Relaxed structures from a DFT study of these cases:
- an O vacancy near the interface of amorphous SiO2 on amorphous InGaZnO4
- an O vacancy with added 2 H near the interface of amorphous SiO2 on amorphous InGaZnO4

They can include metastable forms and reference structures, such as a clean host or a free molecule. Learned potentials proposed many of the starting structures, and made any amorphous part.

A periodic cell (Ga20H2In20O149Si35Zn20, charge +2), relaxed in r2SCAN:
246
Lattice="11 0 0 0 11 0 0 0 26.3236" pbc="T T T"
Si 9.353 10.068 0.097
O 4.785 10.241 0.082
O 7.66 9.947 0.2
O 9.821 0.516 0.505
O 6.783 1.869 0.484
O 1.599 7.447 0.517
Zn 8.88 2.105 0.647
O 4.695 3.7 0.617
Zn 0.493 5.771 0.573
Ga 6.311 0.128 0.737
O 2.194 2.483 0.754
O 2.117 10.389 0.82
In 5.448 5.762 0.897
O 9.587 5.977 1.026
O 6.689 7.428 1.141
O 10.057 8.988 1.117
In 8.673 7.557 1.884
Ga 0.942 8.732 1.862
Zn 3.033 3.877 1.966
In 1.872 0.992 2.187
O 9.085 3.225 2.203
O 1.103 4.737 2.204
O 6.032 10.809 2.502
O 4.312 5.434 2.658
Zn 4.585 9.416 2.654
O 2.699 8.475 2.834
Ga 10.722 3.633 2.868
O 10.976 7.5 3.085
O 0.716 10.267 3.142
O 6.018 2.885 3.197
O 3.482 10.959 3.337
O 0.512 2.062 3.403
Zn 7.864 2.504 3.461
O 3.173 2.575 3.457
O 8.191 8.589 3.641
Zn 3.68 7.015 3.715
Ga 5.556 4.558 3.775
Zn 7.398 10.317 3.832
O 7.016 5.68 3.88
Zn 0.833 5.936 3.86
In 5 1.258 3.99
Ga 2.231 9.849 4.148
O 8.557 0.849 4.23
O 5.127 8.277 4.221
O 10.381 4.568 4.495
In 10.632 0.624 4.659
Zn 6.846 7.479 4.793
In 9.98 8.202 4.78
O 2.42 6.185 4.947
Ga 2.493 2.243 5.139
In 8.418 4.996 5.308
O 6.17 10.969 5.264
O 1.727 0.588 5.429
O 4.773 4.658 5.451
O 7.304 3.215 5.607
O 2.653 9.053 5.716
O 8.597 7.004 5.839
O 10.541 9.867 5.79
O 4.201 1.958 5.921
Zn 5.016 9.424 5.905
O 0.215 7.039 6.139
Ga 3.13 4.981 6.25
In 7.888 1.239 6.325
O 10.081 1.869 6.327
O 1.825 3.592 6.288
Zn 10.822 3.669 6.3
Ga 1.932 7.553 6.501
Ga 5.644 3.548 6.698
O 6.188 8.033 6.834
O 9.416 4.815 7.255
In 1.953 10.524 7.267
O 3.17 6.442 7.415
Ga 10.006 6.644 7.505
O 4.215 10.242 7.536
O 8.095 10.534 7.549
Ga 4.434 1.073 7.638
O 6.106 1.872 7.568
Zn 9.971 9.848 7.639
O 6.492 4.963 7.695
Zn 5.26 6.63 7.843
O 3.962 3.952 7.904
Ga 7.469 8.81 7.903
O 1.6 8.629 8.185
O 2.684 1.323 8.296
Zn 10.329 1.68 8.337
O 9.181 8.12 8.305
O 8.457 2.289 8.457
Ga 2.347 3.119 8.46
Ga 7.958 4.107 8.522
O 0.268 10.988 8.491
O 0.514 3.257 8.811
O 0.417 6.142 8.78
Ga 6.803 1.513 9.315
O 4.386 7.725 9.328
In 2.271 7.027 9.419
O 6.797 9.072 9.629
In 4.728 9.743 9.648
O 4.984 0.826 9.662
Ga 10.806 4.704 9.723
Zn 4.827 4.23 9.823
O 6.56 3.32 9.947
O 8.962 4.948 9.852
Zn 0.895 9.696 10.021
O 3.075 3.216 10.281
O 6.314 5.997 10.629
O 3.526 5.756 10.725
O 2.811 10.181 10.703
O 7.563 0.727 10.8
In 3.02 1.223 10.843
In 8.353 9.726 10.837
O 10.305 10.391 10.936
Ga 4.898 7.004 10.998
Ga 8.05 5.977 11.096
O 1.385 8.025 11.142
O 0.456 4.994 11.451
O 9.628 2.497 11.584
Zn 2.369 4.441 11.624
O 9.057 7.389 11.62
In 7.585 2.681 11.716
Ga 10.558 0.949 11.915
O 4.749 8.598 11.938
O 1.236 1.678 11.995
O 8.12 4.647 12.447
In 0.158 6.936 12.468
Zn 10.253 3.974 12.708
In 2.694 8.952 12.704
O 7.63 9.564 12.799
O 3.614 1.317 12.89
O 5.952 2.726 12.938
H 7.65 4.889 13.287
Ga 5.798 9.26 13.377
O 9.926 0.134 13.526
O 5.932 0.16 13.538
O 2.607 4.303 13.538
Zn 8.51 7.942 13.484
Si 5.051 1.527 13.583
O 2.124 6.928 13.55
O 1.353 10.152 13.727
Zn 7.932 0.249 13.765
O 10.345 8.427 13.766
O 10.147 5.635 13.86
O 4.593 6.168 13.95
In 1.92 2.209 13.964
O 6.68 7.669 14.084
O 10.819 2.786 14.189
Si 3.023 5.742 14.222
Si 10.837 9.915 14.19
O 4.159 9.267 14.432
O 8.177 2.064 14.502
O 6.861 5.124 14.738
Si 5.937 6.439 14.851
O 4.83 2.068 15.083
Si 9.603 2.551 15.216
In 6.506 3.21 15.225
Si 9.832 5.461 15.44
O 9.101 4.011 15.765
O 3.027 5.611 15.831
O 10.44 10.019 15.77
H 8.971 6.552 15.927
O 2.024 2.2 15.964
Si 4.061 9.763 15.997
O 0.23 5.391 16.236
O 5.493 10.477 16.314
O 2.816 10.727 16.284
O 9.954 1.535 16.407
O 5.83 6.863 16.408
O 7.993 10.844 16.53
Si 9.617 10.984 16.758
O 3.944 8.521 17.017
Si 2.449 1.119 17.054
O 4.603 3.883 17.128
Si 6.573 0.199 17.249
O 6.341 1.864 17.281
Si 3.442 5.045 17.278
Si 4.971 7.458 17.666
Si 0.589 5.271 17.797
O 3.771 1.508 17.946
Si 4.978 2.545 17.992
O 2.057 4.577 17.97
O 1.29 0.91 18.157
O 4.13 6.184 18.199
O 0.595 6.798 18.345
O 10.009 10.642 18.272
O 10.481 4.403 18.585
O 5.881 8.147 18.839
O 6.481 10.71 18.776
Si 0.022 0.618 19.101
O 10.111 1.92 19.409
O 5.397 2.974 19.479
O 2.596 8.008 19.594
Si 5.901 9.536 19.745
Si 1.168 7.269 19.77
Si 10.332 3.439 19.877
O 4.363 9.808 20.169
O 3.181 3.938 20.5
O 0.199 8.32 20.523
O 0.505 10.942 20.466
O 0.694 3.432 20.73
O 1.381 5.949 20.664
Si 4.753 3.744 20.75
O 9.097 3.969 20.793
Si 3.389 8.701 20.825
O 5.386 5.226 20.898
O 6.705 9.573 21.144
Si 1.816 4.483 21.153
Si 0.717 9.623 21.359
O 4.194 7.551 21.64
O 2.284 9.426 21.749
O 4.983 2.891 22.09
Si 5.115 6.301 22.079
Si 8.837 3.848 22.384
O 6.575 6.853 22.443
O 7.555 2.922 22.662
O 1.962 4.597 22.748
O 10.91 9.756 22.727
Si 6.789 10.216 22.665
O 6.105 0.684 22.77
O 9.009 7.929 22.865
O 8.378 10.481 22.907
Si 6.125 2.266 23.044
O 10.198 3.312 23.06
O 8.588 5.302 23.122
O 4.42 5.498 23.331
Si 7.937 6.803 23.267
Si 9.488 9.411 23.365
O 6.17 9.254 23.788
Si 2.974 5.003 23.922
O 5.753 2.646 24.58
Si 10.629 3.37 24.625
O 2.409 6.308 24.714
O 3.041 3.663 24.847
O 0.805 2.291 24.851
O 7.657 6.896 24.871
O 9.687 9.472 24.957
O 2.868 9.049 25.078
O 3.052 0.885 25.164
O 10.961 4.871 25.195
O 9.199 3.109 25.386
Si 2.308 2.33 25.459
In 6.241 8.415 25.628
In 8.754 5.204 25.66
Si 2.796 7.535 25.702
Si 3.184 10.428 25.911
Si 5.973 3.136 26.108
O 6.879 4.502 26.217
O 4.352 7.244 26.174

A periodic cell (Ga20H2In20O149Si35Zn20), relaxed in r2SCAN:
246
Lattice="11 0 0 0 11 0 0 0 26.3236" pbc="T T T"
O 6.866 4.55 0.001
Si 9.329 10.084 0.043
O 4.773 10.31 0.024
O 7.634 9.976 0.124
O 9.777 0.554 0.38
O 6.737 1.903 0.469
O 1.548 7.51 0.521
Zn 8.859 2.138 0.635
O 4.637 3.763 0.591
Zn 0.46 5.812 0.56
Ga 6.299 0.155 0.724
O 2.166 2.53 0.719
O 2.132 10.454 0.821
In 5.403 5.819 0.933
O 9.556 6.058 0.975
O 6.634 7.497 1.147
O 10.01 9.047 1.12
In 8.633 7.597 1.883
Ga 0.922 8.749 1.902
Zn 3.008 3.901 1.978
O 9.049 3.297 2.148
In 1.931 1.037 2.194
O 1.091 4.782 2.173
O 6.063 10.783 2.482
O 4.297 5.445 2.684
Zn 4.633 9.394 2.712
Ga 10.7 3.668 2.822
O 2.715 8.483 2.841
O 10.957 7.527 3.088
O 5.985 2.883 3.151
O 0.733 10.265 3.153
O 0.44 2.052 3.256
O 3.536 10.949 3.345
O 3.147 2.535 3.421
Zn 7.853 2.586 3.454
O 8.158 8.573 3.643
Ga 5.562 4.551 3.787
Zn 3.674 7.023 3.763
Zn 7.463 10.338 3.817
O 7.015 5.684 3.882
Zn 0.832 5.962 3.874
In 5.056 1.238 4.026
O 8.554 0.914 4.159
Ga 2.262 9.874 4.154
O 5.132 8.262 4.278
O 10.351 4.63 4.42
In 10.639 0.657 4.598
In 9.959 8.237 4.788
Zn 6.849 7.459 4.855
O 2.409 6.213 4.972
Ga 2.549 2.22 5.158
O 6.247 10.929 5.27
O 1.716 0.571 5.401
O 4.774 4.614 5.439
In 8.401 4.993 5.354
O 7.314 3.203 5.535
O 2.621 9.076 5.73
O 8.608 6.997 5.845
O 10.137 9.999 5.758
O 4.222 1.851 5.925
Zn 5.089 9.397 5.961
O 1.814 3.635 6.081
O 0.22 7.166 6.146
O 10.151 1.937 6.218
Zn 10.879 3.736 6.197
In 7.963 1.259 6.291
Ga 3.136 4.973 6.274
Ga 1.959 7.565 6.54
Ga 5.626 3.551 6.756
O 6.218 7.996 6.916
O 9.512 4.819 7.226
In 2.075 10.556 7.289
O 3.188 6.466 7.428
Ga 10.011 6.685 7.494
O 6.174 1.887 7.55
O 4.275 10.172 7.571
Ga 4.574 0.992 7.733
O 6.588 4.945 7.653
Zn 9.927 9.978 7.691
O 3.937 3.963 7.787
O 7.939 10.676 7.792
Zn 5.331 6.556 8.042
Ga 7.467 8.835 7.98
Zn 10.524 1.786 8.23
O 9.215 8.211 8.248
O 1.686 8.668 8.242
O 8.622 2.228 8.313
O 0.343 0.047 8.389
O 2.825 1.312 8.352
Ga 7.991 4.001 8.526
Ga 2.556 3.104 8.635
O 0.413 6.209 8.75
O 0.713 3.31 8.824
Ga 7.093 1.242 9.21
In 2.317 7.009 9.447
O 4.461 7.56 9.532
Ga 10.821 4.732 9.642
O 5.19 0.665 9.653
O 6.86 8.914 9.718
O 6.859 3.121 9.849
O 8.972 4.977 9.779
In 4.819 9.58 9.78
Zn 0.978 9.658 9.962
O 3.348 3.138 10.389
Zn 5.212 3.876 10.534
O 7.77 0.545 10.797
O 6.147 5.701 10.826
O 3.256 5.77 10.848
O 2.921 10.155 10.764
O 10.36 10.295 10.787
In 3.245 1.155 11.025
In 8.431 9.493 10.966
Ga 7.967 5.77 11.135
O 1.391 8.056 11.152
O 9.828 2.487 11.3
O 0.436 4.983 11.376
Ga 4.739 6.75 11.396
O 8.931 7.277 11.545
Zn 2.284 4.298 11.59
Ga 10.624 0.882 11.732
In 7.798 2.457 11.72
O 1.333 1.562 11.934
O 4.753 8.529 12.095
O 5.739 2.72 12.173
O 8.02 4.481 12.491
In 0.264 6.89 12.45
Zn 10.211 3.962 12.576
In 2.667 8.96 12.741
O 7.51 9.35 12.883
O 3.674 1.475 13.119
O 9.87 0.043 13.287
O 4.662 5.773 13.279
Zn 8.465 7.681 13.426
O 5.95 0.381 13.524
Si 5.215 1.861 13.484
O 2.458 4.228 13.51
O 2.243 6.897 13.52
Ga 5.644 9.452 13.534
O 10.298 8.376 13.639
Zn 7.908 0.107 13.743
O 1.274 10.15 13.717
O 10.222 5.623 13.755
O 8.198 2.031 13.926
In 6.407 4.603 13.901
In 1.822 2.163 13.95
Si 3.165 5.628 14.007
O 10.772 2.766 14.053
Si 10.741 9.879 14.063
O 3.896 9.546 14.438
O 7.379 6.412 14.515
O 5.489 2.925 14.67
Si 9.398 2.549 14.894
O 6.238 8.693 15.072
Si 9.915 5.346 15.321
O 8.926 4.034 15.414
O 3.386 5.599 15.617
O 10.24 10.042 15.612
Si 7.053 7.503 15.715
O 2.203 2.088 15.902
O 0.309 5.034 16.086
H 9.351 6.457 16.06
Si 3.977 9.824 16.05
O 9.699 1.58 16.151
H 8.323 8.05 16.212
O 5.214 10.851 16.278
O 7.821 10.842 16.419
Si 9.436 0.042 16.584
O 2.657 10.574 16.62
O 6.246 6.805 16.925
O 4.205 8.53 16.994
Si 2.436 1.111 17.133
O 4.649 3.873 17.142
Si 3.545 5.035 17.127
Si 6.447 0.247 17.214
O 6.343 1.84 17.459
Si 0.657 5.165 17.647
O 2.142 4.542 17.78
Si 5.045 7.434 17.828
O 3.734 1.567 18.018
Si 5 2.569 18.012
O 1.17 1.14 18.149
O 4.068 6.196 18.129
O 0.664 6.732 18.123
O 9.904 10.769 18.092
O 10.542 4.397 18.535
O 6.408 10.519 18.662
Si 10.883 0.701 18.993
O 5.716 8.061 19.179
O 9.969 1.971 19.414
O 5.361 3.014 19.528
O 2.562 8.046 19.493
Si 1.151 7.251 19.573
Si 10.278 3.485 19.841
Si 5.8 9.57 19.812
O 4.263 9.906 20.228
O 0.12 8.275 20.303
O 0.332 10.908 20.311
O 3.091 3.9 20.514
O 1.347 5.949 20.504
O 0.609 3.451 20.746
Si 4.672 3.782 20.747
O 9.059 4.077 20.75
Si 3.278 8.748 20.77
O 5.231 5.298 20.874
Si 1.741 4.516 21.113
Si 0.555 9.584 21.183
O 6.63 9.728 21.187
O 2.106 9.43 21.64
O 4.041 7.614 21.651
O 4.924 2.983 22.124
Si 4.987 6.372 22.052
Si 8.777 3.909 22.334
O 6.456 6.91 22.405
O 7.515 2.949 22.587
O 10.743 9.718 22.551
O 1.867 4.742 22.704
Si 6.69 10.297 22.725
O 8.868 7.96 22.844
O 6.02 0.766 22.871
O 10.133 3.384 23.033
O 8.276 10.531 23.016
Si 6.079 2.359 23.053
O 8.476 5.342 23.092
Si 7.804 6.831 23.246
O 4.335 5.574 23.328
Si 9.395 9.421 23.341
O 6.045 9.288 23.787
Si 2.887 5.073 23.898
O 5.764 2.803 24.581
Si 10.563 3.419 24.599
O 2.336 6.36 24.734
O 0.741 2.34 24.824
O 2.962 3.708 24.783
O 7.532 6.906 24.85
O 9.711 9.447 24.92
O 2.999 0.934 25.122
O 2.83 9.1 25.075
O 10.903 4.916 25.174
Si 2.25 2.378 25.429
O 9.133 3.157 25.357
In 8.697 5.251 25.647
In 6.162 8.461 25.629
Si 2.745 7.59 25.71
Si 3.165 10.489 25.891
Si 5.945 3.201 26.137
O 4.296 7.285 26.184

A periodic cell (Ga20H2In20O149Si35Zn20, charge +2), relaxed in r2SCAN:
246
Lattice="11 0 0 0 11 0 0 0 26.3236" pbc="T T T"
Si 9.354 10.08 0.107
O 4.772 10.26 0.114
O 7.662 9.965 0.204
O 6.761 1.883 0.41
O 9.814 0.543 0.467
O 1.597 7.465 0.519
Zn 8.875 2.134 0.597
O 4.684 3.736 0.575
Zn 0.495 5.788 0.588
Ga 6.31 0.151 0.737
O 2.197 2.504 0.751
O 2.103 10.406 0.823
In 5.452 5.781 0.922
O 9.588 6.01 1.017
O 6.684 7.455 1.171
O 10.049 9.028 1.161
In 8.674 7.575 1.898
Ga 0.949 8.746 1.869
Zn 3.037 3.889 1.975
In 1.886 1.009 2.195
O 9.093 3.234 2.172
O 1.106 4.75 2.213
O 6.059 10.831 2.509
O 4.328 5.425 2.677
Zn 4.613 9.423 2.659
O 2.722 8.48 2.83
Ga 10.724 3.639 2.861
O 10.99 7.503 3.081
O 6.035 2.88 3.199
O 0.732 10.273 3.154
O 3.501 10.967 3.335
O 0.503 2.062 3.384
Zn 7.881 2.487 3.421
O 3.179 2.583 3.47
Zn 3.693 7.019 3.723
O 8.189 8.588 3.666
Ga 5.572 4.548 3.797
O 7.03 5.674 3.909
Zn 0.836 5.942 3.887
Zn 7.409 10.322 3.855
In 5.019 1.257 4.01
Ga 2.252 9.851 4.141
O 8.563 0.863 4.243
O 5.145 8.277 4.231
O 10.384 4.558 4.501
In 10.644 0.642 4.669
Zn 6.852 7.464 4.826
In 9.994 8.221 4.769
O 2.441 6.182 4.954
Ga 2.529 2.252 5.166
In 8.428 4.976 5.334
O 6.177 10.96 5.287
O 1.735 0.608 5.439
O 4.785 4.635 5.466
O 7.291 3.22 5.646
O 2.666 9.062 5.71
O 8.627 6.992 5.849
O 10.55 9.882 5.787
O 4.224 1.932 5.946
Zn 5.025 9.394 5.924
O 0.234 7.049 6.094
In 7.89 1.257 6.347
O 10.085 1.883 6.34
O 1.853 3.602 6.313
Zn 10.845 3.676 6.31
Ga 3.162 5.009 6.277
Ga 1.943 7.562 6.502
Ga 5.646 3.555 6.745
O 6.197 8.005 6.878
O 9.436 4.811 7.287
In 1.972 10.525 7.263
O 3.201 6.484 7.42
Ga 9.999 6.67 7.451
O 8.11 10.546 7.549
O 6.113 1.884 7.622
Zn 9.984 9.873 7.634
O 4.23 10.19 7.562
Ga 4.482 1.014 7.655
O 6.491 4.96 7.767
O 3.973 3.973 7.921
Ga 7.495 8.82 7.898
Zn 5.293 6.654 8.015
O 1.6 8.637 8.171
O 2.721 1.309 8.298
Zn 10.335 1.696 8.348
O 9.209 8.142 8.289
Ga 2.369 3.113 8.438
O 0.283 0.007 8.497
O 8.463 2.283 8.497
Ga 7.942 4.091 8.588
O 0.427 6.186 8.707
O 0.535 3.268 8.807
Ga 6.806 1.523 9.383
In 2.294 7.03 9.417
O 4.394 7.631 9.518
Ga 10.777 4.76 9.611
O 6.837 9.065 9.624
O 5.019 0.738 9.668
In 4.761 9.636 9.696
Zn 4.849 4.239 9.853
O 8.938 4.991 9.879
O 6.587 3.307 10.034
Zn 0.869 9.668 9.971
O 3.101 3.143 10.27
O 2.791 10.132 10.649
In 3.047 1.158 10.742
O 3.389 5.656 10.678
O 6.219 5.951 10.723
O 7.542 0.737 10.887
In 8.331 9.748 10.862
O 10.303 10.38 10.951
Ga 7.967 5.973 11.132
O 1.368 8.055 11.118
O 0.425 5.048 11.342
Ga 4.744 6.777 11.374
O 9.646 2.467 11.536
Zn 2.254 4.311 11.558
O 8.986 7.39 11.663
Ga 10.583 0.939 11.903
In 7.595 2.637 11.873
O 1.256 1.72 12.047
O 4.746 8.553 12.061
In 0.125 6.994 12.395
Zn 10.245 3.992 12.488
O 8.118 4.639 12.496
In 2.697 9.062 12.674
O 3.665 0.91 12.751
O 5.734 2.716 12.804
O 7.551 9.615 12.805
O 4.444 5.776 13.211
H 7.772 4.897 13.389
Si 4.973 1.447 13.531
O 2.328 4.268 13.525
O 2.077 7.006 13.526
Zn 8.519 8.062 13.491
Ga 5.76 9.251 13.531
O 9.97 0.207 13.554
O 10.375 8.51 13.709
O 5.943 0.197 13.819
Zn 7.939 0.247 13.829
O 10.228 5.647 13.778
O 1.39 10.249 13.767
Si 2.972 5.738 13.95
In 2.077 2.006 13.962
O 8.149 2.15 14.17
Si 10.868 9.974 14.202
O 10.717 3.186 14.384
In 5.241 4.126 14.44
O 6.767 7.85 14.399
O 4.092 9.257 14.501
O 4.3 2.289 14.768
O 6.852 5.237 14.825
Si 10.394 4.747 15.078
Si 9.31 2.593 15.184
O 3.439 5.589 15.543
Si 7.11 6.679 15.496
H 8.571 6.825 15.703
O 9.088 4.095 15.818
O 10.449 10.043 15.778
O 1.731 1.907 15.918
O 0.399 5.384 16.118
Si 4.047 9.663 16.086
O 9.731 1.537 16.303
O 5.423 10.458 16.371
O 2.777 10.553 16.495
O 7.937 10.73 16.473
Si 9.54 10.978 16.72
O 4.712 3.874 16.885
O 6.374 6.951 16.886
O 4.13 8.361 17.025
Si 2.371 1.021 17.09
Si 3.607 5.072 17.095
Si 6.552 0.146 17.258
O 6.309 1.758 17.26
O 2.205 4.606 17.732
Si 0.725 5.293 17.701
O 3.707 1.63 17.806
Si 5.012 2.557 17.84
Si 5.16 7.427 17.842
O 4.277 6.101 18.128
O 0.755 6.823 18.22
O 9.931 10.71 18.245
O 1.284 0.886 18.273
O 10.637 4.433 18.512
O 6.534 10.624 18.783
Si 10.938 0.651 19.117
O 5.834 8.112 19.146
O 5.354 3.103 19.317
O 10.077 1.998 19.36
O 2.682 8.036 19.573
Si 1.248 7.292 19.686
Si 10.373 3.505 19.823
Si 5.919 9.588 19.868
O 4.38 9.912 20.263
O 0.237 8.324 20.413
O 3.174 3.933 20.48
O 0.308 10.959 20.509
O 1.41 5.95 20.558
O 0.71 3.441 20.709
Si 4.762 3.801 20.65
O 9.162 4.092 20.739
O 5.328 5.309 20.84
Si 3.394 8.768 20.839
Si 1.825 4.503 21.127
O 6.744 9.679 21.24
Si 0.66 9.618 21.322
O 4.147 7.616 21.702
O 2.236 9.495 21.688
O 5.077 2.924 21.96
Si 5.075 6.342 22.064
Si 8.88 3.918 22.329
O 6.536 6.884 22.435
O 7.62 2.954 22.57
O 1.943 4.671 22.718
O 10.9 9.666 22.721
Si 6.813 10.295 22.763
O 6.133 0.76 22.866
O 8.946 7.965 22.869
Si 6.176 2.359 22.996
O 10.234 3.389 23.026
O 8.403 10.539 23.022
O 8.576 5.345 23.094
O 4.408 5.5 23.303
Si 7.892 6.826 23.264
Si 9.484 9.409 23.405
O 6.165 9.309 23.844
Si 2.963 5.024 23.906
O 5.798 2.832 24.507
Si 10.628 3.405 24.603
O 2.419 6.322 24.721
O 0.788 2.31 24.849
O 3.019 3.667 24.805
O 7.614 6.894 24.869
O 9.717 9.428 24.994
O 2.874 9.064 25.086
O 3.044 0.899 25.167
O 10.962 4.894 25.202
O 9.182 3.14 25.333
Si 2.295 2.345 25.453
In 8.755 5.233 25.655
Si 2.799 7.55 25.71
In 6.232 8.43 25.659
Si 3.178 10.444 25.921
Si 5.977 3.189 26.078
O 4.353 7.26 26.192
O 6.91 4.526 26.294

A periodic cell (Ga20H2In20O149Si35Zn20, charge +2), relaxed in r2SCAN:
246
Lattice="11 0 0 0 11 0 0 0 26.3236" pbc="T T T"
O 6.902 4.537 0.018
Si 9.335 10.089 0.118
O 7.641 9.975 0.205
O 4.732 10.275 0.151
O 6.736 1.894 0.418
O 9.792 0.554 0.477
O 1.575 7.47 0.525
Zn 8.855 2.149 0.586
O 4.657 3.754 0.579
Zn 0.474 5.791 0.572
Ga 6.291 0.16 0.736
O 2.165 2.509 0.738
O 2.062 10.406 0.82
In 5.434 5.801 0.927
O 9.571 6.022 1.012
O 6.668 7.476 1.178
O 10.028 9.044 1.181
In 8.662 7.581 1.907
Ga 0.937 8.757 1.869
Zn 3.033 3.889 1.957
In 1.879 1.014 2.188
O 9.101 3.224 2.178
O 1.099 4.752 2.203
O 6.067 10.838 2.512
Zn 4.612 9.427 2.634
O 4.327 5.433 2.685
O 2.719 8.486 2.826
Ga 10.729 3.634 2.864
O 10.989 7.509 3.092
O 6.049 2.886 3.203
O 0.732 10.28 3.162
O 3.501 10.973 3.317
O 0.523 2.071 3.409
Zn 7.892 2.477 3.429
O 3.193 2.588 3.458
Zn 3.696 7.03 3.718
O 8.194 8.582 3.688
Ga 5.577 4.553 3.791
O 7.037 5.676 3.915
Zn 0.845 5.942 3.865
Zn 7.411 10.319 3.86
In 5.027 1.256 3.993
Ga 2.262 9.857 4.138
O 5.149 8.286 4.219
O 8.576 0.853 4.253
O 10.388 4.559 4.505
In 10.659 0.627 4.672
Zn 6.852 7.462 4.829
In 10 8.207 4.79
O 2.444 6.182 4.947
Ga 2.534 2.251 5.149
In 8.434 4.973 5.338
O 6.177 10.965 5.286
O 1.761 0.599 5.436
O 4.799 4.64 5.467
O 7.309 3.209 5.652
O 2.678 9.057 5.707
O 10.588 9.865 5.801
O 4.242 1.944 5.934
O 8.636 6.982 5.873
Zn 5.035 9.394 5.913
O 0.241 7.026 6.12
O 10.118 1.872 6.339
O 1.861 3.594 6.303
Zn 10.855 3.668 6.301
Ga 3.166 4.994 6.263
In 7.913 1.247 6.354
Ga 1.956 7.55 6.479
Ga 5.655 3.53 6.726
O 6.206 7.995 6.866
O 9.434 4.794 7.309
In 1.979 10.515 7.262
O 3.202 6.465 7.41
Ga 10.01 6.651 7.478
O 8.126 10.514 7.519
Ga 4.497 1.005 7.628
O 6.126 1.864 7.634
Zn 9.999 9.857 7.644
O 4.248 10.184 7.56
O 6.491 4.926 7.778
O 3.984 3.95 7.914
Ga 7.506 8.799 7.894
Zn 5.303 6.646 7.994
O 1.607 8.622 8.166
O 2.751 1.288 8.298
O 9.217 8.125 8.31
Zn 10.368 1.677 8.35
O 8.493 2.241 8.468
Ga 2.398 3.087 8.456
O 0.3 10.987 8.511
Ga 7.974 4.054 8.572
O 0.57 3.244 8.832
O 0.402 6.157 8.761
Ga 6.841 1.481 9.392
In 2.29 7.006 9.389
O 4.389 7.657 9.477
O 6.849 9.051 9.619
O 5.056 0.721 9.703
Ga 10.799 4.709 9.671
In 4.779 9.641 9.691
Zn 4.953 4.242 9.758
O 6.675 3.284 10.006
O 8.959 4.865 9.959
Zn 0.909 9.61 9.963
O 3.153 3.101 10.279
O 3.476 5.643 10.563
O 6.229 5.952 10.584
O 2.791 10.13 10.687
In 3.126 1.138 10.786
O 7.663 0.701 10.854
In 8.363 9.668 10.876
O 10.361 10.264 10.979
Ga 7.948 5.929 11.112
O 1.382 7.978 11.116
Ga 4.782 6.803 11.275
O 0.532 4.972 11.377
O 9.835 2.378 11.499
Zn 2.452 4.372 11.533
O 8.987 7.332 11.623
In 7.832 2.646 11.784
Ga 10.662 0.779 11.959
O 4.759 8.528 12.043
O 1.266 1.75 12.254
In 0.12 6.895 12.399
Zn 0.072 3.46 12.487
O 5.892 2.59 12.562
O 7.718 4.721 12.629
In 2.7 8.956 12.69
O 3.733 0.929 12.798
O 7.572 9.523 12.815
O 4.495 5.718 13.111
H 8.496 4.953 13.199
Si 5.116 1.459 13.473
O 2.36 4.228 13.485
O 2.123 6.903 13.47
Zn 8.513 7.925 13.502
Ga 5.78 9.181 13.54
O 9.965 0.093 13.568
O 9.967 5.628 13.724
O 10.365 8.392 13.736
O 5.991 0.153 13.808
Zn 7.96 0.187 13.808
O 1.369 10.118 13.753
In 5.76 4.213 13.967
Si 3.061 5.674 13.954
In 2.377 2.088 14.091
O 8.218 2.124 14.061
Si 10.861 9.856 14.23
O 6.733 7.681 14.313
O 10.736 3.241 14.428
O 4.115 9.184 14.51
O 4.57 2.478 14.626
Si 9.32 2.569 15.145
Si 10.258 4.79 15.051
O 6.471 5.265 15.475
O 3.417 5.615 15.528
Si 7.026 6.743 15.643
H 8.509 6.784 15.743
O 8.982 4.051 15.764
O 10.418 9.966 15.798
O 1.894 2.036 16.009
O 0.242 5.485 16.08
Si 4.028 9.664 16.082
O 9.755 1.488 16.23
O 5.401 10.467 16.343
O 2.753 10.598 16.38
O 7.91 10.735 16.473
Si 9.516 10.947 16.71
O 4.504 3.74 17.003
O 6.459 7.471 16.953
Si 2.41 1.011 17.136
Si 3.617 5.072 17.058
O 4.03 8.439 17.124
Si 6.519 0.132 17.271
O 6.286 1.739 17.319
O 2.153 4.803 17.7
Si 0.654 5.406 17.656
Si 4.972 2.507 17.926
Si 5.137 7.529 17.884
O 3.745 1.456 17.955
O 4.425 6.093 18.012
O 1.251 0.84 18.236
O 0.638 6.925 18.216
O 9.889 10.726 18.246
O 10.607 4.494 18.477
O 6.485 10.564 18.78
Si 10.908 0.671 19.098
O 10.077 2.044 19.295
O 5.697 8.105 19.294
O 5.358 3.057 19.398
O 2.622 8.068 19.591
Si 1.173 7.346 19.683
Si 10.354 3.551 19.778
Si 5.852 9.609 19.926
O 4.32 9.962 20.338
O 3.146 3.993 20.439
O 0.171 8.375 20.429
O 0.271 0.01 20.508
O 1.337 5.991 20.538
O 0.682 3.48 20.681
Si 4.727 3.823 20.668
O 9.135 4.107 20.706
O 5.301 5.33 20.86
Si 3.335 8.792 20.866
Si 1.793 4.551 21.094
Si 0.604 9.667 21.33
O 6.704 9.736 21.279
O 4.071 7.627 21.733
O 2.171 9.517 21.714
O 4.988 2.976 22.015
Si 5.034 6.373 22.071
Si 8.84 3.944 22.293
O 6.489 6.938 22.44
O 7.563 2.998 22.535
O 1.932 4.707 22.689
O 10.833 9.738 22.722
Si 6.754 10.341 22.803
O 6.082 0.809 22.895
O 8.901 8.005 22.876
Si 6.128 2.408 23.004
O 10.185 3.406 23.008
O 8.544 5.377 23.053
O 8.34 10.575 23.097
Si 7.856 6.849 23.248
O 4.389 5.528 23.324
Si 9.436 9.444 23.425
Si 2.939 5.034 23.895
O 6.086 9.358 23.877
O 5.792 2.884 24.523
Si 10.587 3.417 24.581
O 2.389 6.319 24.735
O 0.748 2.323 24.834
O 2.983 3.669 24.787
O 7.579 6.896 24.859
O 9.704 9.428 25.011
O 2.852 9.067 25.09
O 3.005 0.9 25.165
O 10.924 4.905 25.186
O 9.143 3.154 25.32
Si 2.257 2.351 25.438
In 8.729 5.25 25.648
Si 2.776 7.552 25.713
In 6.213 8.437 25.66
Si 3.146 10.449 25.924
Si 5.961 3.21 26.096
O 4.331 7.27 26.198
